Relaxed structures from a DFT study of an adlayer of Cp on Al/Ni-terminated NiAl(110)

They can include metastable forms and reference structures, such as a clean host or a free molecule. Learned potentials proposed many of the starting structures, and made any amorphous part.

A slab (Al56C25H25Ni56), relaxed in rev-vdW-DF2 with the first 56 atoms held:
162
Lattice="14.112 0 0 -4.704 11.6418 0 0 0 25" pbc="T T F"
Ni 0 0 6
Ni 7.056 0 6
Al 4.704 0.832 6
Al 11.76 0.832 6
Ni 2.352 1.663 6
Ni 9.408 1.663 6
Al 0 2.495 6
Al 7.056 2.495 6
Ni 4.704 3.326 6
Ni 11.76 3.326 6
Al 2.352 4.158 6
Al 9.408 4.158 6
Ni 0 4.989 6
Ni 7.056 4.989 6
Al -2.352 5.821 6
Al 4.704 5.821 6
Ni 2.352 6.652 6
Ni 9.408 6.652 6
Al 0 7.484 6
Al 7.056 7.484 6
Ni -2.352 8.316 6
Ni 4.704 8.316 6
Al 2.352 9.147 6
Al 9.408 9.147 6
Ni 0 9.979 6
Ni 7.056 9.979 6
Al -2.352 10.81 6
Al 4.704 10.81 6
Ni 3.528 0 8.037
Ni 10.584 0 8.037
Al 1.176 0.832 8.037
Al 8.232 0.832 8.037
Ni 5.88 1.663 8.037
Ni 12.936 1.663 8.037
Al 3.528 2.495 8.037
Al 10.584 2.495 8.037
Ni 1.176 3.326 8.037
Ni 8.232 3.326 8.037
Al -1.176 4.158 8.037
Al 5.88 4.158 8.037
Ni 3.528 4.989 8.037
Ni 10.584 4.989 8.037
Al 1.176 5.821 8.037
Al 8.232 5.821 8.037
Ni -1.176 6.652 8.037
Ni 5.88 6.652 8.037
Al 3.528 7.484 8.037
Al 10.584 7.484 8.037
Ni 1.176 8.316 8.037
Ni 8.232 8.316 8.037
Al -1.176 9.147 8.037
Al 5.88 9.147 8.037
Ni -3.528 9.979 8.037
Ni 3.528 9.979 8.037
Al 1.176 10.81 8.037
Al 8.232 10.81 8.037
Ni 2.366 1.655 10.032
Al 0.008 2.501 9.994
Al 9.409 4.168 9.997
Ni 9.39 6.68 10.016
Al -0.024 7.454 10.043
Ni 4.722 8.292 10.019
Al 2.355 9.148 10
Al 4.713 10.842 10.03
Al 4.689 0.828 10.11
Al 11.728 0.845 10.069
Ni 9.411 1.685 10.086
Al 7.034 2.475 10.083
Ni 4.733 3.338 10.136
Ni 11.758 3.337 10.086
Al 2.372 4.178 10.072
Ni -0.017 4.977 10.108
Ni 7.031 4.992 10.087
Al -2.331 5.823 10.064
Al 4.708 5.818 10.134
Ni 2.354 6.63 10.071
Al 7.066 7.497 10.073
Ni -2.374 8.321 10.053
Al 9.404 9.155 10.11
Ni 0.006 10.009 10.071
Ni 7.099 9.997 10.094
Al -2.368 10.802 10.07
Ni 2.315 11.64 10.106
Ni 9.392 11.621 10.052
Ni 12.978 1.73 11.899
Ni 1.134 3.325 11.948
Ni 8.305 3.347 11.922
Ni 10.555 4.962 11.927
Ni 1.2 8.293 11.892
Ni 3.53 9.986 11.903
Al 1.143 0.877 12.048
Al 10.579 7.425 12.042
Al -1.123 9.09 12.012
Al 5.838 9.202 12.006
Ni 10.507 0.046 12.056
Al 8.201 0.878 12.147
Ni 5.804 1.673 12.141
Al 3.461 2.54 12.067
Al 8.282 5.785 12.061
Ni -1.179 6.62 12.13
Ni 5.942 6.757 12.119
Al 3.506 7.56 12.074
Ni 8.223 8.291 12.139
Ni -3.458 9.914 12.138
Al 8.204 10.922 12.139
Ni -1.27 11.566 12.104
Al -1.185 4.135 12.245
Al 5.973 4.126 12.179
Ni 3.448 5.067 12.188
Al 1.141 5.813 12.159
Al 1.235 10.712 12.195
Al 10.586 2.528 12.3
C 3.49 0.715 14.042
C 4.605 1.681 13.99
C 5.075 7.008 14.042
C 10.394 8.974 14.045
H 6.162 11.277 14.047
C 5.832 0.935 14.131
C 6.15 6.064 14.116
C 3.808 6.245 14.05
C 9.153 8.161 14.066
C 8.045 9.066 14.136
C -4.104 10.357 14.101
C 5.6 4.704 14.199
C 4.137 4.852 14.159
C 8.544 10.448 14.174
C -0.645 11.053 14.163
C 10.32 0.564 14.259
C -1.05 6.317 14.3
C 0.806 11.159 14.252
H 2.516 1.006 14.44
H -1.716 7.17 14.424
H 5.117 8.023 14.44
H 12.008 2.023 14.488
H 4.518 2.643 14.483
H 11.585 4.648 14.549
H 7.132 6.309 14.52
H 2.903 6.657 14.496
H 9.144 7.158 14.498
H -2.804 8.621 14.525
H -1.193 10.182 14.526
H -3.469 11.121 14.545
H 6.724 1.38 14.555
C 10.938 1.832 14.568
H 3.448 4.15 14.624
C -1.485 4.961 14.56
H 7.079 8.789 14.558
C 0.339 6.373 14.674
H 0.92 7.295 14.706
C 9.01 0.585 14.819
H 1.401 10.465 14.849
H 8.08 11.188 14.833
H 3.631 11.371 14.827
H 6.083 3.972 14.854
C -0.383 4.231 15.038
C 0.733 5.098 15.108
C 10.002 2.584 15.317
H -0.372 3.172 15.289
H 1.725 4.814 15.449
C 8.833 1.824 15.467
H 10.155 3.587 15.711
H 7.946 2.149 16.011

A slab (Al56C30H30Ni56), relaxed in rev-vdW-DF2 with the first 56 atoms held:
172
Lattice="14.112 0 0 -4.704 11.6418 0 0 0 25" pbc="T T F"
Ni 0 0 6
Ni 7.056 0 6
Al 4.704 0.832 6
Al 11.76 0.832 6
Ni 2.352 1.663 6
Ni 9.408 1.663 6
Al 0 2.495 6
Al 7.056 2.495 6
Ni 4.704 3.326 6
Ni 11.76 3.326 6
Al 2.352 4.158 6
Al 9.408 4.158 6
Ni 0 4.989 6
Ni 7.056 4.989 6
Al -2.352 5.821 6
Al 4.704 5.821 6
Ni 2.352 6.652 6
Ni 9.408 6.652 6
Al 0 7.484 6
Al 7.056 7.484 6
Ni -2.352 8.316 6
Ni 4.704 8.316 6
Al 2.352 9.147 6
Al 9.408 9.147 6
Ni 0 9.979 6
Ni 7.056 9.979 6
Al -2.352 10.81 6
Al 4.704 10.81 6
Ni 3.528 0 8.037
Ni 10.584 0 8.037
Al 1.176 0.832 8.037
Al 8.232 0.832 8.037
Ni 5.88 1.663 8.037
Ni 12.936 1.663 8.037
Al 3.528 2.495 8.037
Al 10.584 2.495 8.037
Ni 1.176 3.326 8.037
Ni 8.232 3.326 8.037
Al -1.176 4.158 8.037
Al 5.88 4.158 8.037
Ni 3.528 4.989 8.037
Ni 10.584 4.989 8.037
Al 1.176 5.821 8.037
Al 8.232 5.821 8.037
Ni -1.176 6.652 8.037
Ni 5.88 6.652 8.037
Al 3.528 7.484 8.037
Al 10.584 7.484 8.037
Ni 1.176 8.316 8.037
Ni 8.232 8.316 8.037
Al -1.176 9.147 8.037
Al 5.88 9.147 8.037
Ni -3.528 9.979 8.037
Ni 3.528 9.979 8.037
Al 1.176 10.81 8.037
Al 8.232 10.81 8.037
Al 4.738 0.811 10.009
Al 7.063 2.455 10.013
Al 9.432 4.122 10.045
Al 7.054 7.437 10.048
Al 0.051 7.464 10.035
Al -2.333 10.774 10.041
Ni 2.372 11.612 9.988
Al 11.762 0.778 10.056
Ni 2.388 1.643 10.095
Ni 9.434 1.623 10.071
Al 0.05 2.479 10.055
Ni 4.704 3.314 10.077
Ni 11.787 3.29 10.071
Al 2.353 4.122 10.053
Ni 0.019 4.961 10.107
Ni 7.066 4.95 10.101
Al 4.748 5.814 10.053
Al 11.755 5.761 10.055
Ni 2.386 6.632 10.073
Ni 9.426 6.614 10.105
Ni -2.334 8.275 10.065
Ni 4.721 8.292 10.082
Al 2.359 9.111 10.054
Al 9.45 9.123 10.05
Ni 0.024 9.942 10.079
Ni 7.066 9.944 10.094
Al 4.733 10.793 10.051
Ni -4.678 11.614 10.108
Ni 5.906 1.61 11.94
Ni 12.978 1.625 11.891
Ni 8.222 3.247 11.911
Ni 3.566 4.953 11.897
Ni -1.123 6.603 11.867
Ni 8.243 8.278 11.902
Ni 3.549 9.95 11.912
Ni -1.094 11.609 11.891
Ni 10.549 4.913 12.04
Ni 1.198 8.273 12.046
Ni -3.463 9.959 12.021
Al 8.2 0.789 12.122
Ni 1.238 3.286 12.067
Ni 5.94 6.59 12.078
Al 1.233 10.812 12.135
Ni 5.881 11.553 12.08
Al 1.24 0.801 12.197
Al 3.599 2.41 12.239
Al 10.62 2.434 12.152
Al 5.906 4.046 12.194
Al -1.148 4.093 12.216
Al 1.256 5.788 12.201
Al 8.238 5.763 12.183
Al 10.638 7.427 12.189
Al 3.569 7.455 12.201
Al -1.147 9.079 12.157
Al 5.897 9.092 12.188
Al 8.278 10.753 12.166
H -3.404 10.258 13.817
H 10.259 5.023 13.859
H 0.781 8.377 13.928
H 1.13 3.532 14.004
C 11.013 4.201 14.013
C -2.864 9.286 13.983
C 1.727 2.606 14.141
C 1.583 7.623 14.092
C 6.452 6.137 14.231
H 9.852 0.066 14.346
H 12.377 0.871 14.269
H 4.507 5.09 14.331
H 6.092 7.165 14.266
C 6.004 11.041 14.251
C 7.373 11.472 14.346
C -1.756 4.538 14.446
C 5.589 4.995 14.373
H -1.399 5.563 14.362
H 9.485 8.013 14.435
C 10.567 8.115 14.487
H 3.248 9.019 14.527
H -0.857 10.117 14.541
H 0.092 1.174 14.637
C 1.16 1.362 14.589
C 3.103 2.603 14.557
H 3.729 3.486 14.585
H 0.327 5.836 14.62
C 1.304 6.308 14.617
C 2.869 8.002 14.609
C -1.544 9.269 14.562
H 9.696 2.492 14.655
C 10.669 2.98 14.691
C 7.753 5.724 14.689
C 5.982 9.672 14.707
C 8.146 10.398 14.847
C 6.353 3.922 14.894
H 8.596 6.382 14.889
H 5.085 9.102 14.928
H 5.993 2.915 15.095
C 7.666 4.384 15.104
C 7.284 9.308 15.082
H 9.202 10.432 15.094
C 2.16 0.663 15.31
C 3.344 1.405 15.271
C -1.356 3.587 15.415
C -2.676 7.458 15.389
C -1.461 8.153 15.426
H 8.476 3.809 15.539
C 2.376 5.937 15.454
C 3.325 6.973 15.457
H 7.573 8.353 15.513
C 11.729 2.645 15.56
H 4.297 1.11 15.709
H -2.674 11.349 15.812
H -0.416 3.591 15.965
H 2.446 5.008 16.018
H 11.197 6.566 15.965
H 4.255 6.977 16.025
H -0.597 7.891 16.034
H 11.739 1.797 16.242

A slab (Al56C30H30Ni56), relaxed in rev-vdW-DF2 with the first 56 atoms held:
172
Lattice="14.112 0 0 -4.704 11.6418 0 0 0 25" pbc="T T F"
Ni 0 0 6
Ni 7.056 0 6
Al 4.704 0.832 6
Al 11.76 0.832 6
Ni 2.352 1.663 6
Ni 9.408 1.663 6
Al 0 2.495 6
Al 7.056 2.495 6
Ni 4.704 3.326 6
Ni 11.76 3.326 6
Al 2.352 4.158 6
Al 9.408 4.158 6
Ni 0 4.989 6
Ni 7.056 4.989 6
Al -2.352 5.821 6
Al 4.704 5.821 6
Ni 2.352 6.652 6
Ni 9.408 6.652 6
Al 0 7.484 6
Al 7.056 7.484 6
Ni -2.352 8.316 6
Ni 4.704 8.316 6
Al 2.352 9.147 6
Al 9.408 9.147 6
Ni 0 9.979 6
Ni 7.056 9.979 6
Al -2.352 10.81 6
Al 4.704 10.81 6
Ni 3.528 0 8.037
Ni 10.584 0 8.037
Al 1.176 0.832 8.037
Al 8.232 0.832 8.037
Ni 5.88 1.663 8.037
Ni 12.936 1.663 8.037
Al 3.528 2.495 8.037
Al 10.584 2.495 8.037
Ni 1.176 3.326 8.037
Ni 8.232 3.326 8.037
Al -1.176 4.158 8.037
Al 5.88 4.158 8.037
Ni 3.528 4.989 8.037
Ni 10.584 4.989 8.037
Al 1.176 5.821 8.037
Al 8.232 5.821 8.037
Ni -1.176 6.652 8.037
Ni 5.88 6.652 8.037
Al 3.528 7.484 8.037
Al 10.584 7.484 8.037
Ni 1.176 8.316 8.037
Ni 8.232 8.316 8.037
Al -1.176 9.147 8.037
Al 5.88 9.147 8.037
Ni -3.528 9.979 8.037
Ni 3.528 9.979 8.037
Al 1.176 10.81 8.037
Al 8.232 10.81 8.037
Al 0.022 2.473 10.039
Al 7.07 2.458 10.044
Ni 11.774 3.295 9.986
Al 9.44 4.137 10.011
Al 4.761 5.809 10.05
Al 11.766 5.781 10.011
Al 0.027 7.449 10.049
Al -2.353 10.762 10.042
Al 4.752 10.792 10.04
Al 4.747 0.81 10.051
Al 11.764 0.795 10.055
Ni 2.367 1.629 10.069
Ni 9.428 1.626 10.075
Ni 4.727 3.295 10.116
Al 2.352 4.1 10.061
Ni 0.024 4.952 10.085
Ni 7.094 4.97 10.097
Ni 2.381 6.617 10.066
Ni 9.41 6.642 10.078
Al 7.058 7.45 10.055
Ni -2.34 8.278 10.098
Ni 4.726 8.294 10.1
Al 2.349 9.088 10.054
Al 9.453 9.14 10.054
Ni 0.02 9.941 10.11
Ni 7.085 9.959 10.074
Ni -4.687 11.616 10.079
Ni 2.369 11.6 10.067
Ni 12.959 1.632 11.911
Ni 8.311 3.289 11.893
Ni 10.607 4.94 11.937
Ni 3.585 4.956 11.876
Ni -1.189 6.574 11.906
Ni 8.268 8.291 11.899
Ni 3.573 9.928 11.874
Ni -1.159 11.59 11.884
Ni 5.935 1.65 12.028
Ni 1.124 3.257 12.046
Ni 1.159 8.233 12.041
Al 10.636 2.494 12.136
Al -1.227 4.112 12.131
Ni 5.952 6.614 12.068
Ni -3.461 9.926 12.075
Ni 5.9 11.599 12.053
Al 1.219 0.788 12.175
Al 8.252 0.768 12.155
Al 3.55 2.434 12.193
Al 5.947 4.13 12.197
Al 8.308 5.74 12.238
Al 1.232 5.752 12.167
Al 3.567 7.419 12.212
Al 10.611 7.381 12.196
Al -1.164 9.083 12.187
Al 5.954 9.116 12.211
Al 1.226 10.747 12.198
Al 8.279 10.788 12.193
H 5.924 1.935 13.852
H 0.836 3.383 13.933
H 0.839 8.298 13.882
H 10.129 0.057 13.966
C 6.477 0.967 13.994
H 5.892 6.873 14.031
C 1.582 7.468 14.015
C 1.597 2.579 14.077
C 6.241 10.966 14.121
C 6.495 5.952 14.163
C -2.92 9.472 14.226
H 3.34 3.902 14.305
H 9.245 8.435 14.344
H -3.266 10.505 14.256
C 2.972 2.884 14.397
C 10.326 8.334 14.38
H -0.003 11.358 14.415
H 12.591 0.743 14.549
C 7.881 5.948 14.543
C 2.919 7.752 14.489
H 3.314 8.764 14.457
C 1.083 11.426 14.455
C 7.795 0.923 14.575
H 8.497 1.758 14.57
C 5.947 4.703 14.611
H 0.215 5.762 14.557
C 1.213 6.198 14.594
H 8.504 6.832 14.567
H 5.03 9.143 14.636
C 5.999 9.632 14.621
C 7.525 11.362 14.625
C 1.298 1.335 14.721
H 4.883 4.512 14.686
C -1.619 9.058 14.682
H 0.314 0.883 14.787
C 11.089 7.263 14.91
H -0.784 9.723 14.887
H 10.727 6.259 15.12
C -1.71 7.721 15.111
C 8.144 4.742 15.239
C 3.451 1.879 15.273
C 6.964 3.998 15.299
C 1.944 10.737 15.344
C 2.26 5.784 15.447
C 3.296 6.725 15.387
C 7.096 9.266 15.428
C 8.024 10.323 15.435
C 3.164 11.422 15.405
C 2.437 0.932 15.453
H -0.899 7.147 15.547
H 9.109 4.445 15.646
H 4.44 1.844 15.726
H 6.844 3.037 15.792
H 4.23 6.68 15.945
H 1.696 9.83 15.893
H 7.195 8.328 15.972
H 8.967 10.333 15.98
H 4.025 11.132 16.003
H 2.508 0.035 16.068
H 2.248 4.89 16.066

A slab (Al56C30H30Ni56), relaxed in rev-vdW-DF2 with the first 56 atoms held:
172
Lattice="14.112 0 0 -4.704 11.6418 0 0 0 25" pbc="T T F"
Ni 0 0 6
Ni 7.056 0 6
Al 4.704 0.832 6
Al 11.76 0.832 6
Ni 2.352 1.663 6
Ni 9.408 1.663 6
Al 0 2.495 6
Al 7.056 2.495 6
Ni 4.704 3.326 6
Ni 11.76 3.326 6
Al 2.352 4.158 6
Al 9.408 4.158 6
Ni 0 4.989 6
Ni 7.056 4.989 6
Al -2.352 5.821 6
Al 4.704 5.821 6
Ni 2.352 6.652 6
Ni 9.408 6.652 6
Al 0 7.484 6
Al 7.056 7.484 6
Ni -2.352 8.316 6
Ni 4.704 8.316 6
Al 2.352 9.147 6
Al 9.408 9.147 6
Ni 0 9.979 6
Ni 7.056 9.979 6
Al -2.352 10.81 6
Al 4.704 10.81 6
Ni 3.528 0 8.037
Ni 10.584 0 8.037
Al 1.176 0.832 8.037
Al 8.232 0.832 8.037
Ni 5.88 1.663 8.037
Ni 12.936 1.663 8.037
Al 3.528 2.495 8.037
Al 10.584 2.495 8.037
Ni 1.176 3.326 8.037
Ni 8.232 3.326 8.037
Al -1.176 4.158 8.037
Al 5.88 4.158 8.037
Ni 3.528 4.989 8.037
Ni 10.584 4.989 8.037
Al 1.176 5.821 8.037
Al 8.232 5.821 8.037
Ni -1.176 6.652 8.037
Ni 5.88 6.652 8.037
Al 3.528 7.484 8.037
Al 10.584 7.484 8.037
Ni 1.176 8.316 8.037
Ni 8.232 8.316 8.037
Al -1.176 9.147 8.037
Al 5.88 9.147 8.037
Ni -3.528 9.979 8.037
Ni 3.528 9.979 8.037
Al 1.176 10.81 8.037
Al 8.232 10.81 8.037
Al 0.023 2.474 10.038
Al 7.07 2.461 10.045
Ni 11.776 3.299 9.985
Al 9.44 4.138 10.007
Al 4.758 5.811 10.047
Al 11.767 5.785 10.013
Al 0.026 7.451 10.048
Al -2.355 10.766 10.046
Al 4.752 10.793 10.038
Al 4.747 0.813 10.051
Al 11.765 0.798 10.055
Ni 2.366 1.632 10.07
Ni 9.427 1.627 10.08
Ni 4.726 3.297 10.118
Al 2.352 4.103 10.063
Ni 0.023 4.953 10.078
Ni 7.094 4.974 10.094
Ni 2.378 6.62 10.065
Ni 9.405 6.643 10.076
Al 7.056 7.453 10.056
Ni -2.337 8.284 10.111
Ni 4.722 8.295 10.102
Al 2.346 9.091 10.056
Al 9.453 9.142 10.052
Ni 0.017 9.946 10.109
Ni 7.087 9.962 10.073
Ni -4.688 11.614 10.082
Ni 2.366 11.603 10.067
Ni 12.962 1.639 11.911
Ni 8.314 3.297 11.892
Ni 10.602 4.94 11.933
Ni 3.587 4.963 11.879
Ni -1.186 6.582 11.913
Ni 8.268 8.296 11.898
Ni 3.573 9.935 11.872
Ni -1.159 11.603 11.889
Ni 5.931 1.653 12.03
Ni 1.121 3.26 12.048
Ni 1.153 8.233 12.041
Ni 5.896 11.609 12.049
Al 10.639 2.5 12.134
Al -1.227 4.119 12.131
Ni 5.939 6.614 12.067
Ni -3.468 9.923 12.086
Al 1.215 0.791 12.17
Al 8.249 0.772 12.159
Al 3.549 2.442 12.197
Al 5.953 4.134 12.193
Al 8.305 5.748 12.24
Al 1.23 5.758 12.159
Al 3.563 7.426 12.212
Al 10.607 7.381 12.176
Al -1.16 9.101 12.193
Al 5.955 9.12 12.2
Al 1.225 10.753 12.2
Al 8.271 10.795 12.203
H 10.185 0.083 13.923
H 5.935 1.949 13.852
H 0.836 8.292 13.889
C 6.49 0.982 13.995
H 0.811 3.398 13.957
H 5.828 6.845 14.014
C 1.597 7.48 14.026
C 1.592 2.619 14.107
C 6.282 10.97 14.09
C 6.47 5.95 14.153
C -2.92 9.546 14.243
H 3.314 3.981 14.274
C 10.295 8.43 14.345
H 9.216 8.554 14.326
H -3.226 10.585 14.341
C 2.969 2.956 14.385
H 3.295 8.835 14.415
H 0.02 11.363 14.443
H 12.648 0.725 14.536
H 8.511 1.789 14.547
C 7.857 6.017 14.53
H 8.426 6.938 14.545
C 2.936 7.809 14.468
C 1.105 11.443 14.477
C 7.815 0.949 14.563
C 5.98 4.685 14.623
H 0.3 5.729 14.613
C 1.274 6.216 14.641
C -1.618 9.063 14.637
H 5.019 9.186 14.612
C 5.996 9.659 14.621
C 7.563 11.351 14.62
H 4.929 4.435 14.699
C 1.335 1.377 14.768
C 11.037 7.296 14.768
H 0.365 0.9 14.855
H 10.648 6.295 14.936
H -0.765 9.69 14.883
C -1.741 7.701 14.969
C 8.174 4.837 15.247
C 3.494 1.964 15.25
C 7.031 4.039 15.317
H -0.942 7.074 15.348
C 3.357 6.813 15.38
C 1.978 10.768 15.363
C 3.196 11.457 15.405
C 2.502 0.999 15.466
C 2.348 5.847 15.479
C 7.057 9.293 15.475
C 8.008 10.329 15.481
H 4.496 1.949 15.673
H 9.151 4.591 15.663
H 6.958 3.079 15.822
H 4.302 6.802 15.921
H 1.739 9.866 15.925
H 7.119 8.368 16.047
H 4.065 11.178 15.998
H 2.611 0.108 16.083
H 2.373 4.964 16.113
H 8.93 10.338 16.06

A slab (Al56C35H35Ni56), relaxed in rev-vdW-DF2 with the first 56 atoms held:
182
Lattice="14.112 0 0 -4.704 11.6418 0 0 0 25" pbc="T T F"
Ni 0 0 6
Ni 7.056 0 6
Al 4.704 0.832 6
Al 11.76 0.832 6
Ni 2.352 1.663 6
Ni 9.408 1.663 6
Al 0 2.495 6
Al 7.056 2.495 6
Ni 4.704 3.326 6
Ni 11.76 3.326 6
Al 2.352 4.158 6
Al 9.408 4.158 6
Ni 0 4.989 6
Ni 7.056 4.989 6
Al -2.352 5.821 6
Al 4.704 5.821 6
Ni 2.352 6.652 6
Ni 9.408 6.652 6
Al 0 7.484 6
Al 7.056 7.484 6
Ni -2.352 8.316 6
Ni 4.704 8.316 6
Al 2.352 9.147 6
Al 9.408 9.147 6
Ni 0 9.979 6
Ni 7.056 9.979 6
Al -2.352 10.81 6
Al 4.704 10.81 6
Ni 3.528 0 8.037
Ni 10.584 0 8.037
Al 1.176 0.832 8.037
Al 8.232 0.832 8.037
Ni 5.88 1.663 8.037
Ni 12.936 1.663 8.037
Al 3.528 2.495 8.037
Al 10.584 2.495 8.037
Ni 1.176 3.326 8.037
Ni 8.232 3.326 8.037
Al -1.176 4.158 8.037
Al 5.88 4.158 8.037
Ni 3.528 4.989 8.037
Ni 10.584 4.989 8.037
Al 1.176 5.821 8.037
Al 8.232 5.821 8.037
Ni -1.176 6.652 8.037
Ni 5.88 6.652 8.037
Al 3.528 7.484 8.037
Al 10.584 7.484 8.037
Ni 1.176 8.316 8.037
Ni 8.232 8.316 8.037
Al -1.176 9.147 8.037
Al 5.88 9.147 8.037
Ni -3.528 9.979 8.037
Ni 3.528 9.979 8.037
Al 1.176 10.81 8.037
Al 8.232 10.81 8.037
Al 4.75 0.814 10.041
Al 11.763 0.788 10.029
Al 7.061 2.448 10.04
Al 0.04 2.47 10.029
Al 2.35 4.101 10.048
Al 4.744 5.795 10.027
Al 11.769 5.785 10.027
Al 0.048 7.469 10.048
Al 2.353 9.1 10.024
Al 9.446 9.127 10.03
Al 4.745 10.791 10.039
Ni 2.375 1.63 10.065
Ni 9.43 1.637 10.11
Ni 4.722 3.29 10.107
Ni 11.783 3.297 10.068
Al 9.461 4.147 10.052
Ni 0.021 4.961 10.104
Ni 7.087 4.962 10.064
Ni 2.365 6.611 10.062
Ni 9.427 6.627 10.102
Al 7.055 7.43 10.051
Ni -2.324 8.295 10.066
Ni 4.725 8.282 10.098
Ni 7.07 9.942 10.065
Ni 0.019 9.953 10.104
Al -2.353 10.761 10.051
Ni -4.688 11.605 10.085
Ni 2.373 11.612 10.066
Ni 12.971 1.607 11.874
Ni 8.266 3.285 11.875
Ni 3.568 4.939 11.871
Ni -1.147 6.616 11.877
Ni 8.267 8.279 11.873
Ni 3.548 9.915 11.863
Ni -1.135 11.604 11.875
Ni 1.168 3.247 12.037
Ni 10.67 4.991 12.043
Ni 5.867 6.571 12.04
Ni 1.243 8.298 12.04
Ni -3.552 9.915 12.05
Ni 5.911 11.628 12.019
Ni 5.914 1.622 12.053
Al 1.234 0.771 12.17
Al 8.251 0.761 12.184
Al 3.558 2.431 12.205
Al 10.627 2.468 12.187
Al -1.157 4.08 12.166
Al 5.956 4.111 12.17
Al 1.216 5.76 12.192
Al 8.28 5.766 12.204
Al 3.532 7.4 12.159
Al 10.647 7.463 12.173
Al -1.138 9.1 12.193
Al 5.922 9.083 12.188
Al 1.234 10.777 12.192
Al 8.23 10.754 12.174
H 10.477 0.233 13.829
H 5.786 1.802 13.906
H 0.919 3.366 13.873
H 10.79 5.333 13.941
H 5.543 6.65 13.921
H 1.296 8.606 13.91
C 6.427 0.891 14.044
C 1.688 2.563 14.025
C 1.767 7.601 14.043
H -3.961 9.961 13.981
C 6.368 10.93 13.974
C 11.246 4.325 14.064
C 6.335 5.876 14.058
C -3.159 9.203 14.092
H 3.394 3.92 14.34
C 3.037 2.895 14.43
H 9.376 3.227 14.412
C 10.459 3.177 14.448
C 7.682 6.239 14.44
H -0.103 6.48 14.367
C 0.982 6.453 14.438
H 8.019 7.271 14.358
C -1.81 9.571 14.446
H 4.639 9.637 14.373
C 5.722 9.724 14.429
H -1.488 10.605 14.369
C 7.776 0.99 14.545
H 8.349 1.907 14.526
H 12.988 0.197 14.605
C -1.562 4.126 14.635
C 7.667 10.947 14.584
H 0.139 11.055 14.572
C 1.194 11.299 14.568
H 0.385 0.878 14.711
C 1.368 1.33 14.686
H 5.105 4.118 14.729
C 6.069 4.61 14.684
H -0.777 4.87 14.684
C 3.055 7.434 14.66
H 9.762 7.413 14.747
C 10.723 7.909 14.677
H 3.832 8.187 14.712
C 11.252 2.358 15.286
C 8.168 5.251 15.329
C 1.762 5.669 15.321
C -1.278 8.559 15.275
C 3.47 1.922 15.363
C 12.527 2.928 15.383
C 3.027 6.258 15.438
C -2.236 7.541 15.401
C 6.588 9.083 15.351
C 7.776 9.819 15.43
C 2.17 10.72 15.411
C 3.308 11.534 15.403
C 2.454 0.969 15.511
C 7.19 4.254 15.461
H -0.29 8.562 15.732
H 10.929 1.441 15.775
H 1.439 4.758 15.823
H 9.137 5.259 15.824
H 4.426 1.914 15.885
H 6.367 8.172 15.904
H -0.75 2.533 15.958
H 3.854 5.883 16.039
H -2.118 6.621 15.972
H 8.64 9.571 16.047
H 2.051 9.801 15.982
H 4.218 11.361 15.973
H 7.272 3.358 16.074
H 2.483 0.104 16.17
